Relaxed point defects in PICa2 (R-3m)

Each is one defect in a periodic cell, named by the atoms that it adds and removes. Nearby atoms may have rearranged, and its site needn't be the most stable one. Unless it was free, the lattice is the bulk crystal's, which may come from another functional.

One P vacancy (Ca24I12P11, charge +3), loosely relaxed in r2SCAN:
47
Lattice="-8.6002 2.4827 -7.4274 -2.1501 -8.6893 -7.4274 -10.7503 1.2413 7.4274" pbc="T T T"
I -10.747 -3.772 -11.236
Ca -10.763 -6.217 -8.859
Ca -6.452 -6.206 -8.881
Ca -8.598 -2.488 -8.882
Ca -12.927 -2.518 -8.836
P -8.6 -4.967 -7.466
P -10.714 -1.202 -7.464
P -17.246 -4.975 -7.397
P -12.892 -4.971 -7.429
Ca -6.476 -3.743 -6.071
Ca -8.626 -7.433 -6.049
Ca -10.75 -3.756 -6.049
Ca -14.999 -3.717 -6.022
Ca -12.879 0.007 -6.045
Ca -4.593 -7.288 -5.839
Ca -19.051 -3.558 -5.808
Ca -8.604 -0.336 -5.84
I -4.407 -2.55 -3.773
I -12.857 -2.379 -3.758
I -14.942 1.221 -3.762
I -10.681 1.28 -3.834
I -6.488 1.261 -3.806
I -6.55 -6.19 -3.668
I -8.635 -2.588 -3.673
I -17.086 -2.42 -3.656
I -15.002 -6.231 -3.622
I -10.813 -6.243 -3.597
Ca -12.889 -4.632 -1.592
Ca -2.439 -1.41 -1.622
Ca -16.905 2.324 -1.591
Ca -8.611 -4.975 -1.386
Ca -6.494 -1.25 -1.41
Ca -15.017 -1.227 -1.36
Ca -10.742 -1.211 -1.38
Ca -12.865 2.47 -1.381
P -15.016 -3.776 0
P -10.779 -3.767 0.032
P -6.446 -3.723 -0.001
P -17.224 0.05 -0.003
P -12.894 0.002 0.034
P -8.598 0.004 0
P -4.247 0.007 -0.035
Ca -8.568 -2.451 1.405
Ca -10.73 1.249 1.429
Ca -12.893 -2.477 1.452
Ca -15.041 1.24 1.453
I -10.744 -1.197 3.804

One P vacancy (Ca24I12P11, charge +1), relaxed in r2SCAN:
47
Lattice="-8.6002 2.4827 -7.4274 -2.1501 -8.6893 -7.4274 -10.7503 1.2413 7.4274" pbc="T T T"
I -10.748 -3.737 -11.167
Ca -6.456 -6.205 -8.853
Ca -8.598 -2.492 -8.851
Ca -10.756 -6.213 -8.837
Ca -12.905 -2.487 -8.837
P -17.224 -4.968 -7.419
P -12.899 -4.962 -7.429
P -8.597 -4.966 -7.436
P -10.732 -1.219 -7.438
Ca -8.598 -7.446 -6.032
Ca -4.34 -7.426 -5.993
Ca -19.305 -3.701 -5.991
Ca -15.037 -3.719 -6.02
Ca -10.745 -3.728 -6.031
Ca -6.453 -3.729 -6.028
Ca -12.895 -0.001 -6.023
Ca -8.598 -0.047 -5.997
I -15.031 -6.213 -3.69
I -10.758 -6.221 -3.688
I -6.458 -6.208 -3.72
I -17.196 -2.48 -3.715
I -12.885 -2.479 -3.709
I -8.604 -2.486 -3.72
I -4.295 -2.489 -3.716
I -15.035 1.242 -3.71
I -6.461 1.242 -3.741
I -10.732 1.251 -3.743
Ca -8.599 -4.967 -1.408
Ca -12.894 -4.92 -1.435
Ca -2.188 -1.266 -1.439
Ca -15.039 -1.238 -1.403
Ca -10.748 -1.239 -1.398
Ca -6.455 -1.248 -1.41
Ca -17.152 2.459 -1.437
Ca -12.895 2.479 -1.399
P -15.033 -3.749 -0.002
P -10.761 -3.748 0.007
P -6.446 -3.725 -0.002
P -17.209 0.023 -0.002
P -12.896 -0.001 0.006
P -8.594 -0.005 -0.001
P -4.268 0.001 -0.011
Ca -12.894 -2.476 1.421
Ca -8.587 -2.48 1.407
Ca -15.038 1.237 1.422
Ca -10.737 1.245 1.407
I -10.744 -1.231 3.74

One P vacancy (Ca24I12P11, charge +2, atomic moments summing to 0.2 μB), relaxed in r2SCAN:
47
Lattice="-8.6002 2.4827 -7.4274 -2.1501 -8.6893 -7.4274 -10.7503 1.2413 7.4274" pbc="T T T"
I -10.75 -3.753 -11.206
Ca -6.456 -6.203 -8.869
Ca -8.598 -2.494 -8.869
Ca -10.76 -6.215 -8.847
Ca -12.917 -2.499 -8.841
P -8.598 -4.967 -7.451
P -10.726 -1.215 -7.451
P -17.23 -4.971 -7.408
P -12.897 -4.964 -7.43
Ca -8.61 -7.44 -6.043
Ca -15.02 -3.716 -6.018
Ca -10.746 -3.742 -6.042
Ca -6.465 -3.736 -6.045
Ca -12.892 0.001 -6.032
Ca -4.454 -7.364 -5.926
Ca -19.184 -3.633 -5.906
Ca -8.602 -0.18 -5.928
I -10.713 1.264 -3.787
I -6.474 1.254 -3.778
I -15.018 -6.219 -3.652
I -6.494 -6.207 -3.707
I -17.149 -2.458 -3.696
I -8.619 -2.528 -3.706
I -4.339 -2.51 -3.735
I -12.872 -2.44 -3.722
I -15 1.239 -3.724
I -10.778 -6.232 -3.644
Ca -12.891 -4.788 -1.502
Ca -2.308 -1.334 -1.524
Ca -17.039 2.397 -1.504
Ca -8.601 -4.969 -1.398
Ca -6.471 -1.251 -1.413
Ca -15.027 -1.232 -1.385
Ca -10.746 -1.225 -1.388
Ca -12.882 2.473 -1.388
P -15.028 -3.758 0
P -10.767 -3.752 0.02
P -6.446 -3.725 -0.002
P -17.215 0.032 -0.003
P -12.895 0.001 0.021
P -8.595 -0.003 -0.001
P -4.262 0.004 -0.022
Ca -12.895 -2.473 1.438
Ca -8.576 -2.469 1.41
Ca -15.038 1.237 1.439
Ca -10.732 1.247 1.417
I -10.744 -1.215 3.776

One Ca vacancy (Ca23I12P12, charge -2), relaxed in r2SCAN:
47
Lattice="-8.6002 2.4827 -7.4274 -2.1501 -8.6893 -7.4274 -10.7503 1.2413 7.4274" pbc="T T T"
I -10.746 -3.684 -11.196
Ca -6.491 -6.185 -8.816
Ca -12.905 -2.549 -8.822
Ca -8.602 -2.528 -8.816
P -17.228 -4.956 -7.444
P -13.013 -4.908 -7.351
P -8.478 -4.894 -7.356
P -10.75 -1.25 -7.44
Ca -8.684 -7.395 -6.154
Ca -10.747 -3.826 -6.155
Ca -4.3 -7.45 -6.007
Ca -19.383 -3.743 -6.011
Ca -15.08 -3.702 -5.997
Ca -6.4 -3.696 -5.997
Ca -12.89 0.004 -6.027
Ca -8.603 0 -6.008
I -10.789 1.216 -3.773
I -6.413 1.221 -3.769
I -15.044 -6.213 -3.692
I -10.741 -6.203 -3.724
I -6.456 -6.213 -3.706
I -17.208 -2.482 -3.702
I -12.897 -2.487 -3.687
I -8.611 -2.482 -3.707
I -4.29 -2.484 -3.7
I -15.05 1.24 -3.689
Ca -12.909 -4.971 -1.418
Ca -8.599 -4.964 -1.406
Ca -2.17 -1.253 -1.412
Ca -15.028 -1.228 -1.394
Ca -10.705 -1.217 -1.389
Ca -6.51 -1.213 -1.394
Ca -17.21 2.477 -1.42
Ca -12.856 2.507 -1.39
P -10.755 -3.754 -0.016
P -15.024 -3.722 -0.009
P -6.448 -3.724 -0.015
P -17.186 0.021 -0.009
P -12.891 0.004 0.012
P -4.306 0.004 -0.012
P -0.017 -0.01 -0.019
P -8.607 -0.123 0.076
Ca -10.656 1.295 1.288
Ca -12.873 -2.499 1.412
Ca -8.595 -2.518 1.427
Ca -15.049 1.271 1.411
I -10.755 -1.233 3.736

One Ca vacancy (Ca23I12P12, charge -1, atomic moments summing to 0.5 μB), relaxed in r2SCAN:
47
Lattice="-8.6002 2.4827 -7.4274 -2.1501 -8.6893 -7.4274 -10.7503 1.2413 7.4274" pbc="T T T"
I -10.742 -3.683 -11.18
Ca -12.869 -2.504 -8.868
Ca -6.5 -6.18 -8.809
Ca -8.602 -2.539 -8.81
P -17.204 -4.952 -7.441
P -12.981 -4.937 -7.383
P -8.498 -4.906 -7.351
P -15.044 -1.238 -7.423
P -10.749 -1.248 -7.439
Ca -8.636 -7.377 -6.117
Ca -10.704 -3.792 -6.113
Ca -4.292 -7.446 -6.005
Ca -19.381 -3.742 -6.004
Ca -15.099 -3.719 -5.973
Ca -6.407 -3.699 -6.008
Ca -12.87 0.015 -6.012
Ca -8.594 0.006 -6.006
I -10.79 1.217 -3.757
I -6.411 1.223 -3.756
I -15.042 -6.213 -3.703
I -10.746 -6.208 -3.732
I -6.448 -6.208 -3.694
I -17.206 -2.484 -3.713
I -12.904 -2.505 -3.712
I -8.604 -2.476 -3.695
I -4.283 -2.479 -3.705
I -15.068 1.246 -3.717
Ca -12.906 -4.97 -1.415
Ca -8.601 -4.965 -1.421
Ca -15.044 -1.238 -1.398
Ca -10.755 -1.23 -1.43
Ca -6.453 -1.204 -1.439
Ca -2.159 -1.247 -1.405
Ca -17.207 2.48 -1.416
Ca -12.892 2.472 -1.432
P -15.026 -3.726 -0.017
P -10.741 -3.735 -0.014
P -8.619 -0.085 0.045
P -17.189 0.023 -0.016
P -12.898 0.001 0.007
P -4.304 0.003 -0.012
Ca -12.887 -2.51 1.411
Ca -10.747 1.244 1.392
Ca -15.065 1.265 1.412
Ca -8.621 -2.529 1.453
I -10.755 -1.234 3.724
P -10.757 1.237 7.409

One interstitial I atom (Ca24I13P12, charge +1), relaxed in r2SCAN:
49
Lattice="-8.6002 2.4827 -7.4274 -2.1501 -8.6893 -7.4274 -10.7503 1.2413 7.4274" pbc="T T T"
P -10.72 -6.179 -14.779
I -10.723 -3.709 -11.045
Ca -10.755 -6.184 -8.816
Ca -6.459 -6.127 -8.77
Ca -8.624 -2.441 -8.759
Ca -12.816 -2.475 -8.713
P -17.187 -4.908 -7.403
P -14.984 -1.215 -7.387
P -6.489 -1.179 -7.389
P -12.906 -4.978 -7.337
P -8.597 -4.945 -7.338
P -4.326 -4.915 -7.33
P -10.737 -1.224 -7.304
Ca -19.327 -3.699 -5.96
Ca -15.08 -3.656 -5.991
Ca -6.445 -3.603 -5.961
Ca -4.194 -7.412 -5.945
Ca -10.744 -3.72 -5.916
Ca -12.872 0.043 -5.918
Ca -8.592 0.047 -5.915
Ca -8.017 -7.16 -5.749
I -13.019 -2.492 -3.707
I -4.194 -2.454 -3.714
I -17.224 -2.394 -3.681
I -8.587 -2.426 -3.692
I -10.814 1.329 -3.698
I -6.401 1.334 -3.706
I -14.985 1.275 -3.603
I -15.199 -6.089 -3.527
I -10.767 -6.002 -3.456
I -6.287 -6.035 -3.518
Ca -11.125 -1.357 -1.483
Ca -6.078 -1.342 -1.49
Ca -8.602 -4.89 -1.36
Ca -17.208 2.54 -1.375
Ca -12.918 2.513 -1.375
Ca -12.944 -4.947 -1.301
Ca -15.133 -1.206 -1.348
Ca -2.077 -1.244 -1.302
P -8.602 -0.394 -1.054
P -10.801 -3.697 0.077
P -12.991 0.034 0.081
P -4.216 0.051 0.074
I -8.584 0.482 1.247
Ca -8.586 -2.571 1.323
Ca -15.157 1.319 1.444
Ca -12.916 -2.458 1.501
Ca -11.315 1.501 1.683
I -10.816 -1.215 3.831

One interstitial I atom (Ca24I13P12, charge -1), loosely relaxed in r2SCAN:
49
Lattice="-8.6002 2.4827 -7.4274 -2.1501 -8.6893 -7.4274 -10.7503 1.2413 7.4274" pbc="T T T"
P -10.711 -6.181 -14.787
I -10.746 -3.625 -11.16
Ca -10.761 -6.21 -8.884
Ca -6.46 -6.196 -8.828
Ca -12.895 -2.5 -8.811
Ca -8.593 -2.491 -8.823
P -12.905 -4.985 -7.471
P -8.649 -4.992 -7.455
P -17.17 -4.934 -7.448
P -4.314 -4.943 -7.405
P -10.733 -1.251 -7.415
P -6.436 -1.262 -7.393
P -15.04 -1.235 -7.413
Ca -6.514 -3.763 -6.082
Ca -15.024 -3.677 -6.069
Ca -8.64 -7.463 -6.031
Ca -4.295 -7.4 -5.99
Ca -19.3 -3.693 -6.005
Ca -10.784 -3.749 -6.034
Ca -12.889 0.006 -6.013
Ca -8.56 -0.017 -5.99
I -6.569 -6.365 -3.763
I -8.802 -2.509 -3.764
I -12.826 -2.345 -3.782
I -14.88 1.24 -3.78
I -10.648 1.298 -3.765
I -10.816 -6.244 -3.728
I -17.276 -2.523 -3.729
I -6.37 1.2 -3.736
I -14.974 -5.465 -3.56
I -5.069 -2.917 -3.543
Ca -15.097 -1.262 -1.506
Ca -10.73 -1.253 -1.504
Ca -12.901 2.508 -1.501
Ca -8.58 -4.955 -1.448
Ca -12.873 -4.948 -1.357
Ca -6.466 -1.223 -1.381
Ca -17.168 2.5 -1.346
Ca -2.116 -1.22 -1.234
P -12.903 -0.001 -0.319
P -10.71 -3.715 -0.027
P -8.623 0.009 -0.042
P -4.301 0.022 0.015
Ca -12.889 -2.452 1.272
Ca -15.009 1.232 1.285
Ca -10.805 1.212 1.309
Ca -8.548 -2.484 1.353
I -12.968 -0.058 3.172
I -10.036 -1.555 3.875

One interstitial P atom (Ca24I12P13, charge +1), relaxed in r2SCAN:
49
Lattice="-8.6002 2.4827 -7.4274 -2.1501 -8.6893 -7.4274 -10.7503 1.2413 7.4274" pbc="T T T"
I -10.787 -3.824 -11.066
Ca -6.524 -6.15 -8.85
Ca -10.767 -6.239 -8.793
Ca -12.942 -2.478 -8.781
Ca -8.718 -2.448 -8.836
P -17.186 -5.032 -7.439
P -12.944 -5.038 -7.422
P -8.609 -4.91 -7.418
P -15.04 -1.253 -7.352
P -10.806 -1.223 -7.393
Ca -6.465 -3.533 -6.066
Ca -8.617 -7.37 -6.006
Ca -4.292 -7.402 -5.979
Ca -19.306 -3.811 -6.049
Ca -15.056 -3.765 -5.999
Ca -10.791 -3.706 -6.012
Ca -12.901 0.04 -5.992
Ca -8.666 0.051 -6.038
I -17.313 -2.495 -3.76
I -15.067 1.336 -3.764
I -15.094 -6.207 -3.708
I -10.751 -6.176 -3.736
I -6.423 -6.167 -3.741
I -12.938 -2.468 -3.707
I -8.606 -2.468 -3.725
I -10.788 1.237 -3.681
I -6.481 1.244 -3.713
I -4.429 -2.412 -3.34
Ca -15.307 -1.097 -1.711
Ca -12.811 -4.955 -1.473
Ca -8.481 -5.019 -1.43
Ca -10.675 -1.344 -1.45
Ca -2.211 -1.196 -1.364
Ca -12.944 2.478 -1.446
Ca -17.254 2.572 -1.446
Ca -6.467 -1.213 -1.318
P -10.611 -3.819 -0.071
P -14.931 -3.558 -0.096
P -12.976 -0.206 -0.109
P -17.374 0.12 -0.145
P -12.943 -7.367 -0.001
P -8.649 -0.002 0.049
P -4.299 0.117 0.061
P -14.439 -1.599 0.837
Ca -8.535 -2.497 1.41
Ca -15.195 1.144 1.367
Ca -10.78 1.215 1.443
Ca -12.342 -2.826 1.731
I -10.716 -1.164 3.753

One interstitial P atom (Ca24I12P13, charge +3), relaxed in r2SCAN:
49
Lattice="-8.6002 2.4827 -7.4274 -2.1501 -8.6893 -7.4274 -10.7503 1.2413 7.4274" pbc="T T T"
I -10.868 -3.658 -11.116
Ca -10.805 -6.243 -8.876
Ca -6.457 -6.219 -8.901
Ca -12.899 -2.454 -8.871
Ca -8.616 -2.485 -8.899
P -8.62 -4.979 -7.558
P -12.993 -4.956 -7.505
P -10.703 -1.173 -7.5
P -21.22 -4.797 -7.373
P -17.5 -4.789 -7.378
Ca -8.595 -7.46 -6.141
Ca -4.315 -7.366 -6.054
Ca -10.753 -3.725 -6.133
Ca -6.487 -3.742 -6.117
Ca -8.537 -0.051 -6.058
Ca -12.844 0.028 -6.083
Ca -15.023 -3.645 -6.045
Ca -19.351 -3.725 -5.291
I -10.737 -6.222 -4.077
I -15.098 -6.215 -3.834
I -6.443 -6.228 -3.791
I -12.86 -2.458 -3.781
I -8.617 -2.472 -3.791
I -4.319 -2.496 -3.799
I -14.996 1.245 -3.782
I -10.711 1.263 -3.809
I -17.083 -2.416 -3.69
I -6.447 1.101 -3.696
Ca -13.073 -4.883 -1.67
Ca -8.43 -4.868 -1.653
Ca -17.213 2.309 -1.682
Ca -2.183 -1.267 -1.561
Ca -6.421 -1.258 -1.452
Ca -15.031 -1.228 -1.48
Ca -10.758 -1.199 -1.544
Ca -12.857 2.452 -1.55
P -10.765 -6.199 -0.572
P -15.046 -3.718 -0.087
P -6.442 -3.718 -0.051
P -8.634 -0.091 -0.085
P -17.195 0.009 -0.095
P -12.905 0.001 -0.078
P -4.211 0.001 -0.077
P -10.755 -4.055 0.065
Ca -10.755 1.233 1.327
Ca -12.987 -2.484 1.368
Ca -8.518 -2.497 1.384
Ca -15.099 1.174 1.362
I -10.784 -1.288 3.595

One interstitial P atom (Ca24I12P13, charge -1), relaxed in r2SCAN:
49
Lattice="-8.6002 2.4827 -7.4274 -2.1501 -8.6893 -7.4274 -10.7503 1.2413 7.4274" pbc="T T T"
P -11.133 -5.95 -13.897
I -10.796 -3.678 -10.986
Ca -10.765 -6.226 -8.859
Ca -8.586 -2.45 -8.854
Ca -6.491 -6.211 -8.846
Ca -12.86 -2.503 -8.782
P -8.608 -4.96 -7.454
P -17.068 -5.059 -7.422
P -12.853 -4.999 -7.372
P -4.384 -4.979 -7.366
P -15.041 -1.285 -7.41
P -10.717 -1.235 -7.393
Ca -8.479 0.055 -6.16
Ca -8.697 -7.44 -6.052
Ca -19.307 -3.883 -6.126
Ca -15.002 -3.761 -5.993
Ca -10.708 -3.729 -6.004
Ca -6.489 -3.702 -6.007
Ca -12.853 -0.018 -6.028
Ca -4.756 -7.263 -5.774
I -10.672 -6.215 -3.817
I -14.901 1.116 -3.834
I -15.078 -6.226 -3.693
I -12.884 -2.57 -3.676
I -17.195 -2.544 -3.734
I -8.599 -2.472 -3.719
I -4.28 -2.506 -3.661
I -6.412 1.174 -3.709
I -6.576 -6.159 -3.569
I -10.805 1.163 -3.582
Ca -16.72 2.21 -1.622
Ca -8.626 -5.031 -1.375
Ca -14.989 -1.352 -1.389
Ca -10.769 -1.319 -1.395
Ca -6.474 -1.291 -1.406
Ca -2.176 -1.163 -1.269
Ca -12.781 2.393 -1.345
Ca -13.001 -5.104 -1.246
P -10.762 -3.816 -0.008
P -17.092 -0.072 -0.03
P -8.623 -0.049 -0.027
P -4.413 0.011 0.027
P -12.872 -0.089 0.053
Ca -8.62 -2.545 1.384
Ca -14.986 1.161 1.45
Ca -12.89 -2.599 1.455
Ca -10.715 1.177 1.457
I -10.682 -1.37 3.584
P -10.347 0.898 6.485

One interstitial P atom (Ca24I12P13, charge -3), relaxed in r2SCAN:
49
Lattice="-8.6002 2.4827 -7.4274 -2.1501 -8.6893 -7.4274 -10.7503 1.2413 7.4274" pbc="T T T"
I -10.776 -3.688 -11.172
Ca -6.496 -6.316 -8.898
Ca -8.721 -2.466 -8.897
Ca -10.812 -6.241 -8.85
Ca -12.906 -2.489 -8.635
P -17.188 -4.915 -7.554
P -8.679 -5.01 -7.535
P -12.904 -4.978 -7.384
P -21.431 -4.923 -7.39
P -15.107 -1.277 -7.227
P -10.705 -1.276 -7.237
Ca -6.469 -3.731 -6.264
Ca -19.288 -3.69 -6.08
Ca -8.481 -0.019 -6.052
Ca -8.617 -7.397 -5.987
Ca -4.257 -7.328 -6.047
Ca -15.097 -3.79 -5.98
Ca -10.715 -3.759 -5.988
Ca -12.894 0.005 -5.958
P -4.313 -2.504 -5.594
I -15.088 -6.313 -3.813
I -10.742 -6.203 -3.767
I -12.893 -2.514 -3.753
I -10.673 1.284 -3.796
I -6.403 -6.112 -3.721
I -17.251 -2.513 -3.741
I -8.499 -2.489 -3.719
I -6.438 1.197 -3.743
I -15.07 1.265 -3.749
I -4.256 -2.454 -2.675
Ca -12.878 -5.02 -1.518
Ca -10.67 -1.249 -1.53
Ca -17.238 2.53 -1.518
Ca -12.866 2.554 -1.53
Ca -8.514 -4.919 -1.434
Ca -15.067 -1.253 -1.293
Ca -6.461 -1.24 -1.196
Ca -2.101 -1.205 -1.177
P -12.744 0.089 -0.377
P -15.058 -3.919 -0.334
P -17.375 0.092 -0.332
P -10.695 -3.744 -0.128
P -8.616 0.006 0.046
P -4.307 0.064 0.198
Ca -12.901 -2.487 1.16
Ca -15.059 1.229 1.164
Ca -10.855 1.184 1.32
Ca -8.677 -2.491 1.445
I -10.847 -1.223 3.609

One interstitial P atom (Ca24I12P13, charge +2, atomic moments summing to 0.5 μB), relaxed in r2SCAN:
49
Lattice="-8.6002 2.4827 -7.4274 -2.1501 -8.6893 -7.4274 -10.7503 1.2413 7.4274" pbc="T T T"
I -10.781 -3.803 -11.092
Ca -6.534 -6.188 -8.854
Ca -10.78 -6.237 -8.801
Ca -12.926 -2.476 -8.778
Ca -8.697 -2.481 -8.839
P -2.191 -8.626 -7.427
P -17.183 -5.022 -7.431
P -12.941 -5.032 -7.413
P -8.603 -4.931 -7.425
P -10.764 -1.228 -7.393
P -15.04 -1.25 -7.349
Ca -8.621 -7.385 -6.012
Ca -4.298 -7.448 -5.951
Ca -19.331 -3.801 -6.046
Ca -15.048 -3.754 -5.996
Ca -10.78 -3.714 -6.016
Ca -6.534 -3.608 -5.992
Ca -12.887 0.034 -6
Ca -8.641 0.039 -6.024
I -17.326 -2.533 -3.772
I -15.049 1.373 -3.766
I -15.079 -6.201 -3.696
I -10.74 -6.178 -3.726
I -6.426 -6.169 -3.733
I -12.923 -2.475 -3.711
I -8.609 -2.469 -3.716
I -10.792 1.23 -3.671
I -6.491 1.239 -3.704
I -4.381 -2.431 -3.359
Ca -15.284 -1.111 -1.899
Ca -12.796 -4.969 -1.476
Ca -10.675 -1.346 -1.458
Ca -8.498 -5 -1.413
Ca -2.2 -1.206 -1.367
Ca -12.927 2.516 -1.443
Ca -17.231 2.567 -1.43
Ca -6.46 -1.226 -1.322
P -14.92 -3.508 -0.076
P -13.016 -0.23 -0.083
P -17.27 0.05 -0.126
P -10.649 -3.796 -0.035
P -8.665 -0.004 0.042
P -4.293 0.107 0.061
P -14.599 -1.501 0.721
Ca -8.546 -2.487 1.415
Ca -15.173 1.239 1.448
Ca -10.744 1.248 1.475
Ca -12.444 -2.756 1.696
I -10.713 -1.187 3.761

One interstitial P atom (Ca24I12P13, charge -2, atomic moments summing to 0.4 μB), relaxed in r2SCAN:
49
Lattice="-8.6002 2.4827 -7.4274 -2.1501 -8.6893 -7.4274 -10.7503 1.2413 7.4274" pbc="T T T"
I -10.777 -3.687 -11.174
Ca -6.494 -6.299 -8.91
Ca -10.807 -6.238 -8.861
Ca -8.708 -2.473 -8.911
Ca -12.903 -2.524 -8.657
P -8.67 -5.004 -7.535
P -17.19 -4.935 -7.537
P -12.907 -4.998 -7.387
P -21.429 -4.922 -7.388
P -15.097 -1.268 -7.259
P -10.696 -1.266 -7.272
Ca -6.473 -3.733 -6.263
Ca -19.289 -3.692 -6.074
Ca -8.478 -0.024 -6.051
Ca -8.615 -7.398 -6.003
Ca -4.261 -7.323 -6.047
Ca -15.089 -3.784 -5.994
Ca -10.718 -3.757 -6.006
Ca -12.886 0.009 -5.98
P -4.332 -2.533 -5.327
I -15.081 -6.308 -3.792
I -10.74 -6.202 -3.766
I -17.25 -2.506 -3.756
I -12.882 -2.507 -3.766
I -15.064 1.27 -3.764
I -10.688 1.278 -3.787
I -6.409 -6.118 -3.728
I -8.508 -2.489 -3.73
I -6.435 1.191 -3.741
I -4.262 -2.438 -2.686
Ca -12.873 -5.008 -1.514
Ca -10.682 -1.25 -1.523
Ca -17.225 2.528 -1.511
Ca -12.876 2.544 -1.523
Ca -8.524 -4.929 -1.433
Ca -15.065 -1.251 -1.439
Ca -6.497 -1.215 -1.217
Ca -2.072 -1.192 -1.201
P -15.056 -3.847 -0.315
P -17.315 0.056 -0.315
P -12.8 0.056 -0.341
P -10.707 -3.738 -0.116
P -8.637 0.015 0.046
P -4.296 0.066 0.161
Ca -12.908 -2.472 1.174
Ca -15.052 1.199 1.182
Ca -10.858 1.182 1.336
Ca -8.669 -2.487 1.433
I -10.849 -1.221 3.635

One interstitial Ca atom (Ca25I12P12, charge +2), relaxed in r2SCAN:
49
Lattice="-8.6002 2.4827 -7.4274 -2.1501 -8.6893 -7.4274 -10.7503 1.2413 7.4274" pbc="T T T"
I -10.738 -3.735 -11.156
Ca -10.865 -6.274 -8.89
Ca -6.467 -6.236 -8.85
Ca -12.876 -2.519 -8.791
Ca -8.635 -2.482 -8.848
P -8.731 -5.04 -7.557
P -17.182 -4.854 -7.555
P -12.949 -5.007 -7.431
P -21.467 -4.946 -7.415
P -4.297 -4.905 -7.379
P -10.712 -1.259 -7.391
P -6.395 -1.271 -7.377
Ca -19.316 -3.704 -6.072
Ca -15.033 -3.665 -6.052
Ca -8.667 -7.479 -6.042
Ca -4.283 -7.444 -5.999
Ca -6.889 -3.976 -5.996
Ca -10.811 -3.766 -6.043
Ca -12.871 0.016 -6.026
Ca -8.589 0.011 -5.999
I -15.047 -6.169 -3.69
I -10.75 -6.208 -3.735
I -6.431 -6.228 -3.744
I -17.236 -2.497 -3.747
I -12.876 -2.497 -3.727
I -8.609 -2.458 -3.74
I -10.788 1.224 -3.712
I -15.051 1.27 -3.728
I -6.454 1.26 -3.731
I -4.271 -2.462 -3.295
Ca -15.062 -1.25 -1.754
Ca -8.497 -4.906 -1.528
Ca -12.886 -4.983 -1.439
Ca -10.76 -1.236 -1.437
Ca -6.471 -1.199 -1.363
Ca -17.208 2.502 -1.438
Ca -12.9 2.471 -1.436
Ca -2.114 -1.22 -1.323
P -10.644 -3.765 -0.127
P -6.41 -3.701 -0.003
P -8.662 -0.022 -0.001
P -4.297 0.043 0.038
P -12.968 -0.042 0.077
Ca -15.072 -1.256 1.244
Ca -8.539 -2.498 1.376
Ca -10.752 1.241 1.443
Ca -15.032 1.716 1.45
Ca -12.479 -2.707 1.451
I -10.717 -1.256 3.737

One interstitial Ca atom (Ca25I12P12, charge +1, atomic moments summing to 0.3 μB), relaxed in r2SCAN:
49
Lattice="-8.6002 2.4827 -7.4274 -2.1501 -8.6893 -7.4274 -10.7503 1.2413 7.4274" pbc="T T T"
I -10.739 -3.736 -11.151
Ca -10.86 -6.272 -8.887
Ca -6.46 -6.233 -8.84
Ca -12.877 -2.516 -8.786
Ca -8.628 -2.477 -8.84
P -8.727 -5.038 -7.56
P -17.177 -4.855 -7.556
P -12.946 -5.007 -7.432
P -21.472 -4.95 -7.413
P -4.291 -4.907 -7.382
P -10.715 -1.256 -7.388
P -6.393 -1.265 -7.38
Ca -19.324 -3.708 -6.082
Ca -15.038 -3.673 -6.057
Ca -8.666 -7.473 -6.044
Ca -4.283 -7.439 -5.996
Ca -6.88 -3.97 -6.006
Ca -10.805 -3.767 -6.045
Ca -12.875 0.013 -6.02
Ca -8.584 0.008 -5.997
I -15.05 -6.172 -3.687
I -10.755 -6.212 -3.739
I -6.435 -6.221 -3.742
I -17.238 -2.498 -3.746
I -12.874 -2.503 -3.731
I -8.607 -2.463 -3.738
I -10.787 1.224 -3.714
I -15.054 1.271 -3.732
I -6.455 1.259 -3.724
I -4.265 -2.456 -3.297
Ca -15.062 -1.25 -1.752
Ca -8.498 -4.907 -1.523
Ca -12.881 -4.98 -1.433
Ca -10.759 -1.239 -1.44
Ca -6.469 -1.2 -1.357
Ca -17.202 2.505 -1.432
Ca -12.902 2.473 -1.439
Ca -2.112 -1.219 -1.319
P -10.642 -3.761 -0.128
P -6.411 -3.701 0
P -8.66 -0.02 -0.002
P -4.295 0.039 0.043
P -12.968 -0.042 0.068
Ca -15.074 -1.258 1.236
Ca -12.488 -2.707 1.447
Ca -8.549 -2.499 1.37
Ca -10.761 1.235 1.436
Ca -15.037 1.708 1.445
I -10.721 -1.255 3.739

I in place of one Ca atom (Ca23I13P12, charge +3), relaxed in r2SCAN:
48
Lattice="-8.6002 2.4827 -7.4274 -2.1501 -8.6893 -7.4274 -10.7503 1.2413 7.4274" pbc="T T T"
I -10.745 -3.656 -11.182
Ca -6.392 -6.308 -8.936
Ca -12.867 -2.392 -8.93
Ca -8.657 -2.386 -8.934
I -10.731 -6.197 -8.332
P -17.126 -4.966 -7.471
P -12.805 -5.042 -7.488
P -8.677 -5.014 -7.473
P -4.368 -4.982 -7.442
P -10.752 -1.255 -7.437
P -6.497 -1.294 -7.442
Ca -4.263 -7.459 -5.998
Ca -19.35 -3.723 -6.028
Ca -12.882 0.008 -6.01
Ca -8.59 0.035 -5.999
Ca -8.47 -7.514 -5.902
Ca -15.182 -3.64 -5.935
Ca -10.741 -3.583 -5.904
Ca -6.302 -3.641 -5.903
I -15.023 -6.189 -3.755
I -10.741 -6.208 -3.834
I -12.954 -2.519 -3.753
I -15.107 1.212 -3.752
I -10.809 1.204 -3.758
I -6.388 1.211 -3.758
I -6.434 -6.191 -3.724
I -17.248 -2.506 -3.695
I -8.573 -2.477 -3.723
I -4.235 -2.445 -3.72
Ca -8.595 -4.963 -1.461
Ca -6.354 -1.258 -1.502
Ca -10.865 -1.244 -1.532
Ca -12.958 2.383 -1.531
Ca -12.907 -4.967 -1.424
Ca -15.093 -1.266 -1.416
Ca -2.121 -1.224 -1.4
Ca -17.205 2.476 -1.421
P -8.618 0.118 -0.056
P -12.87 -7.431 -0.028
P -10.715 -3.66 -0.044
P -6.449 -3.725 -0.01
P -12.912 -0.008 -0.027
P -4.312 0.003 -0.008
Ca -12.904 -2.509 1.392
Ca -15.073 1.25 1.39
Ca -8.592 -2.633 1.487
Ca -10.886 1.164 1.502
I -10.721 -1.228 3.676
